Relaxed structures: Pnma YAlO3(001) on Pnma GdGaO3(100)

1 cell of YAlO3(001) on 1 of GdGaO3(100), with [100] along [001]; the film is strained by +3.0% and −0.4% in the plane and −0.8% along its normal. The learned potential PET-MAD placed the film on the substrate, for up to three pairs of terminations. DFT then relaxed up to 6 Å on each side of the interface, with the rest of the substrate held and the rest of the film rigid, and the same atoms of each slab alone.

The interface (14 Al, 14 Ga, 14 Gd, 84 O and 14 Y atoms), relaxed in r2SCAN+rVV10:
140
Lattice="5.2852 0 0 0 7.5784 0 0 0 50.4" pbc="T T F"
O 3.55 0.148 6.97
O 3.549 3.644 6.967
O 0.559 1.896 7.58
Gd 2.801 5.686 7.598
Ga 5.169 0.13 7.934
Ga 5.168 3.662 7.933
O 4.969 5.684 7.931
Gd 2.694 1.897 8.058
O 1.566 4.185 8.899
O 1.566 7.183 8.899
O 4.279 0.395 9.602
O 4.276 3.39 9.599
Gd 0.147 5.684 10.215
O 2.079 1.895 10.37
Ga 2.631 0.022 10.568
Ga 2.631 3.769 10.569
O 3.182 5.684 10.697
Gd 5.202 1.895 10.982
O 1.068 4.203 11.704
O 1.069 7.164 11.705
O 3.69 0.392 12.241
O 3.69 3.397 12.241
Gd 2.554 5.684 12.998
O 0.527 1.895 13.18
Ga 0 0 13.346
Ga 0 3.789 13.346
O 4.758 5.684 13.512
Gd 2.731 1.895 13.694
O 1.595 4.181 14.451
O 1.595 7.186 14.451
O 4.238 0.392 15.005
O 4.238 3.397 15.005
Gd 0.088 5.684 15.762
O 2.115 1.895 15.944
Ga 2.643 0 16.11
Ga 2.643 3.789 16.11
O 3.17 5.684 16.276
Gd 5.197 1.895 16.458
O 1.048 4.181 17.215
O 1.048 7.186 17.215
O 3.69 0.392 17.77
O 3.69 3.397 17.77
Gd 2.554 5.684 18.527
O 0.527 1.895 18.709
Ga 0 0 18.875
Ga 0 3.789 18.875
O 4.758 5.684 19.041
Gd 2.731 1.895 19.222
O 1.595 4.181 19.98
O 1.595 7.186 19.98
O 4.238 0.392 20.523
O 4.238 3.397 20.523
Gd 0.089 5.684 21.288
O 2.123 1.895 21.488
Ga 2.646 3.796 21.629
Ga 2.646 7.572 21.629
O 3.165 5.684 21.801
Gd 5.195 1.895 21.989
O 1.054 4.177 22.745
O 1.054 7.191 22.745
O 3.705 0.377 23.258
O 3.705 3.412 23.258
Gd 2.56 5.684 24.067
O 0.484 1.895 24.276
Ga 5.279 3.816 24.396
Ga 5.279 7.552 24.396
O 4.771 5.684 24.613
Gd 2.715 1.895 24.671
O 1.594 4.159 25.497
O 1.594 7.209 25.497
O 4.165 0.357 25.977
O 4.165 3.433 25.977
O 2.222 1.896 26.949
Y 0.086 5.684 26.914
Al 2.641 3.803 27.032
Al 2.64 7.566 27.032
O 3.008 5.685 27.249
Y 5.199 1.895 27.289
O 1.086 3.874 28.091
O 1.085 7.495 28.092
O 3.738 0.34 28.566
O 3.738 3.45 28.567
O 5.041 5.685 29.31
Y 2.464 1.896 29.561
Al 5.282 3.862 29.628
Y 2.816 5.684 29.55
Al 5.282 7.507 29.628
O 0.207 1.895 29.838
O 1.558 4.135 30.679
O 1.558 7.233 30.678
O 4.22 4.042 31.158
O 4.219 7.327 31.158
O 2.759 1.895 31.748
Y 0.274 5.685 32.1
Al 2.647 0 32.177
Al 2.648 3.79 32.178
Y 5.021 1.895 32.255
O 2.537 5.684 32.606
O 1.101 0.343 33.235
O 1.101 3.447 33.236
O 3.743 0.344 33.682
O 3.744 3.447 33.682
O 5.179 5.684 34.311
Al 0.005 0.001 34.74
Y 2.379 1.895 34.662
Al 0.005 3.789 34.74
Y 2.917 5.684 34.817
O 0.116 1.895 35.169
O 1.552 4.133 35.797
O 1.552 7.236 35.798
O 4.195 4.132 36.245
O 4.194 7.236 36.243
O 2.759 1.895 36.873
Y 0.274 5.685 37.225
Al 2.647 0 37.302
Al 2.648 3.79 37.303
Y 5.021 1.895 37.38
O 2.537 5.684 37.731
O 1.092 0.365 38.343
O 1.128 3.453 38.396
O 3.766 3.405 38.757
O 3.724 0.332 38.852
O 5.198 5.726 39.401
Y 2.396 1.901 39.872
Al 0.008 3.8 39.856
Y 2.852 5.671 39.935
Al 0.004 7.565 39.859
O 0.087 1.873 40.328
O 1.565 7.295 40.854
O 1.479 4.04 41.06
O 4.112 4.281 41.12
O 4.154 7.252 41.599
O 2.753 1.935 42.252
Al 3.01 3.824 42.43
Al 2.463 7.398 42.426
Y 5.189 1.704 42.55
Y 0.2 5.519 42.584
O 2.505 5.542 42.872
O 0.993 0.05 43.427
O 4.572 3.636 43.463

The strained slab of Pnma YAlO3(001) alone (14 Al, 42 O and 14 Y atoms), relaxed in r2SCAN+rVV10:
70
Lattice="5.2852 0 0 0 7.5784 0 0 0 30.72" pbc="T T F"
O 0.723 3.945 6.65
O 4.303 7.541 6.677
O 2.791 2.044 7.221
Y 5.093 2.06 7.517
Y 0.098 5.881 7.545
Al 2.837 0.182 7.676
Al 2.28 3.758 7.669
O 2.553 5.647 7.845
O 1.146 0.324 8.493
O 1.192 3.298 8.986
O 3.82 3.543 9.029
O 3.734 0.289 9.243
O 5.213 5.71 9.764
Al 0.009 0.015 10.239
Y 2.451 1.912 10.174
Al 0.003 3.78 10.241
Y 2.903 5.676 10.225
O 0.094 1.854 10.687
O 1.576 7.254 11.238
O 1.533 4.174 11.337
O 4.168 4.127 11.694
O 4.203 7.215 11.748
O 2.76 1.897 12.369
Y 0.275 5.686 12.72
Al 2.649 0.002 12.798
Al 2.649 3.791 12.799
Y 5.023 1.897 12.875
O 2.538 5.686 13.227
O 1.102 0.345 13.856
O 1.102 3.449 13.856
O 3.745 0.345 14.303
O 3.745 3.448 14.303
O 5.181 5.686 14.932
Y 2.38 1.897 15.283
Al 0.006 0.003 15.361
Al 0.006 3.791 15.361
Y 2.918 5.686 15.438
O 0.117 1.897 15.79
O 1.554 4.135 16.418
O 1.553 7.237 16.419
O 4.197 4.134 16.866
O 4.195 7.238 16.864
O 2.76 1.897 17.494
Y 0.275 5.686 17.846
Al 2.649 0.002 17.923
Al 2.649 3.791 17.924
Y 5.023 1.897 18.001
O 2.538 5.686 18.352
O 1.093 0.367 18.964
O 1.129 3.455 19.017
O 3.768 3.406 19.378
O 3.725 0.334 19.473
O 5.199 5.728 20.022
Y 2.397 1.902 20.493
Al 0.009 3.801 20.476
Al 0.005 7.567 20.48
Y 2.853 5.673 20.556
O 0.089 1.874 20.949
O 1.567 7.296 21.475
O 1.48 4.042 21.681
O 4.114 4.283 21.741
O 4.156 7.253 22.22
O 2.754 1.937 22.873
Al 2.464 7.399 23.047
Al 3.011 3.825 23.051
Y 5.19 1.706 23.171
Y 0.201 5.52 23.204
O 2.506 5.543 23.492
O 0.995 0.052 24.048
O 4.573 3.638 24.084

The interface (14 Al, 14 Ga, 14 Gd, 84 O and 14 Y atoms), relaxed in r2SCAN+rVV10:
140
Lattice="5.2852 0 0 0 7.5784 0 0 0 50.4" pbc="T T F"
O 3.55 0.148 7.043
O 3.549 3.644 7.041
O 0.559 1.896 7.654
Gd 2.801 5.686 7.672
Ga 5.169 0.13 8.008
Ga 5.168 3.662 8.007
O 4.969 5.684 8.005
Gd 2.694 1.897 8.132
O 1.566 4.185 8.973
O 1.566 7.183 8.973
O 4.279 0.395 9.676
O 4.276 3.39 9.673
Gd 0.147 5.684 10.289
O 2.079 1.895 10.444
Ga 2.631 0.022 10.642
Ga 2.631 3.769 10.643
O 3.182 5.684 10.771
Gd 5.202 1.895 11.056
O 1.068 4.203 11.778
O 1.069 7.164 11.778
O 3.69 0.392 12.315
O 3.69 3.397 12.315
Gd 2.554 5.684 13.072
O 0.527 1.895 13.254
Ga 0 0 13.42
Ga 0 3.789 13.42
O 4.758 5.684 13.586
Gd 2.731 1.895 13.768
O 1.595 4.181 14.525
O 1.595 7.186 14.525
O 4.238 0.392 15.079
O 4.238 3.397 15.079
Gd 0.088 5.684 15.836
O 2.115 1.895 16.018
Ga 2.643 0 16.184
Ga 2.643 3.789 16.184
O 3.17 5.684 16.35
Gd 5.197 1.895 16.532
O 1.048 4.181 17.289
O 1.048 7.186 17.289
O 3.69 0.392 17.843
O 3.69 3.397 17.843
Gd 2.554 5.684 18.601
O 0.527 1.895 18.782
Ga 0 0 18.948
Ga 0 3.789 18.948
O 4.758 5.684 19.114
Gd 2.731 1.895 19.296
O 1.595 4.181 20.053
O 1.595 7.186 20.053
O 4.238 0.392 20.596
O 4.238 3.397 20.596
Gd 0.09 5.684 21.362
O 2.123 1.895 21.562
Ga 2.646 3.796 21.702
Ga 2.646 7.572 21.702
O 3.165 5.684 21.874
Gd 5.195 1.895 22.062
O 1.055 4.177 22.819
O 1.055 7.191 22.819
O 3.706 0.377 23.332
O 3.706 3.412 23.332
Gd 2.561 5.684 24.14
O 0.485 1.895 24.349
Ga 5.28 3.816 24.47
Ga 5.28 7.552 24.47
Gd 2.716 1.895 24.745
O 4.772 5.684 24.686
O 1.595 4.159 25.571
O 1.595 7.209 25.571
O 4.167 0.357 26.05
O 4.167 3.432 26.05
O 2.223 1.895 27.023
Y 0.087 5.684 26.988
Al 2.642 3.802 27.106
Al 2.642 7.565 27.106
O 3.01 5.684 27.323
Y 5.201 1.895 27.363
O 1.087 3.874 28.165
O 1.087 7.494 28.165
O 3.74 0.34 28.64
O 3.74 3.45 28.64
O 5.043 5.684 29.383
Y 2.466 1.895 29.635
Y 2.817 5.684 29.623
Al 5.284 3.862 29.702
Al 5.284 7.506 29.701
O 0.208 1.895 29.911
O 1.56 4.135 30.752
O 1.56 7.233 30.752
O 4.222 4.041 31.231
O 4.221 7.327 31.231
O 2.76 1.895 31.821
Al 2.649 0 32.25
Y 0.276 5.684 32.173
Y 5.023 1.895 32.328
Al 2.65 3.789 32.251
O 2.539 5.684 32.679
O 1.103 0.343 33.308
O 1.103 3.447 33.309
O 3.745 0.344 33.755
O 3.745 3.446 33.755
O 5.181 5.684 34.384
Y 2.381 1.895 34.736
Al 0.007 0.001 34.813
Al 0.007 3.789 34.813
Y 2.919 5.684 34.89
O 0.118 1.895 35.242
O 1.554 4.133 35.871
O 1.554 7.235 35.871
O 4.197 4.132 36.318
O 4.196 7.236 36.317
O 2.76 1.895 36.947
Y 0.276 5.684 37.298
Al 2.649 0 37.375
Al 2.65 3.789 37.376
Y 5.023 1.895 37.453
O 2.539 5.684 37.804
O 1.088 0.349 38.401
O 1.089 3.44 38.401
O 3.752 0.352 38.883
O 3.751 3.437 38.883
O 5.159 5.683 39.518
Al 0.003 0.003 39.94
Y 2.401 1.894 39.865
Al 0.004 3.786 39.939
Y 2.945 5.683 40.044
O 0.152 1.894 40.376
O 1.589 4.071 40.866
O 1.588 7.294 40.866
O 4.196 4.084 41.51
O 4.194 7.282 41.507
O 2.871 1.894 42.295
Al 2.521 3.833 42.402
Al 2.521 7.534 42.402
Y 5.234 1.899 42.588
Y 0.286 5.686 42.59
O 2.601 5.683 42.776
O 0.991 0.142 43.388
O 0.993 3.648 43.389

The strained slab of Pnma YAlO3(001) alone (14 Al, 42 O and 14 Y atoms), relaxed in r2SCAN+rVV10:
70
Lattice="5.2852 0 0 0 7.5784 0 0 0 30.24" pbc="T T F"
O 4.308 7.443 6.55
O 4.308 3.928 6.55
O 2.7 1.896 7.156
Y 5.019 1.897 7.335
Y 0.06 5.686 7.346
Al 2.784 0.045 7.535
Al 2.784 3.748 7.535
O 2.436 5.685 7.642
O 1.106 0.294 8.417
O 1.107 3.497 8.417
O 3.712 0.279 9.069
O 3.712 3.512 9.069
O 5.155 5.685 9.555
Y 2.357 1.896 9.899
Al 0.013 3.794 9.993
Al 0.013 7.576 9.993
Y 2.907 5.685 10.074
O 0.137 1.896 10.4
O 1.552 4.135 11.042
O 1.552 7.235 11.042
O 4.212 4.14 11.526
O 4.212 7.23 11.526
O 2.763 1.896 12.13
Y 0.278 5.685 12.481
Al 2.652 0.001 12.558
Y 5.026 1.896 12.636
Al 2.652 3.791 12.559
O 2.542 5.685 12.988
O 1.105 0.344 13.616
O 1.105 3.448 13.617
O 3.748 0.344 14.063
O 3.748 3.447 14.063
O 5.184 5.685 14.692
Y 2.383 1.896 15.044
Al 0.009 0.002 15.121
Al 0.009 3.79 15.121
Y 2.921 5.685 15.199
O 0.12 1.896 15.55
O 1.557 4.134 16.179
O 1.556 7.236 16.18
O 4.2 4.133 16.627
O 4.199 7.237 16.625
O 2.763 1.896 17.255
Y 0.278 5.685 17.606
Al 2.652 0.001 17.683
Al 2.652 3.791 17.684
Y 5.026 1.896 17.761
O 2.542 5.685 18.113
O 1.091 0.35 18.709
O 1.091 3.441 18.709
O 3.754 0.353 19.191
O 3.754 3.438 19.192
O 5.161 5.684 19.827
Al 0.005 0.004 20.248
Y 2.403 1.895 20.174
Al 0.006 3.787 20.248
Y 2.947 5.684 20.352
O 0.154 1.895 20.684
O 1.591 4.072 21.174
O 1.59 7.295 21.174
O 4.199 4.085 21.818
O 4.197 7.283 21.815
O 2.873 1.895 22.603
Al 2.524 3.834 22.71
Al 2.523 7.534 22.71
Y 5.237 1.9 22.896
Y 0.288 5.687 22.898
O 2.603 5.684 23.085
O 0.993 0.143 23.696
O 0.995 3.649 23.697
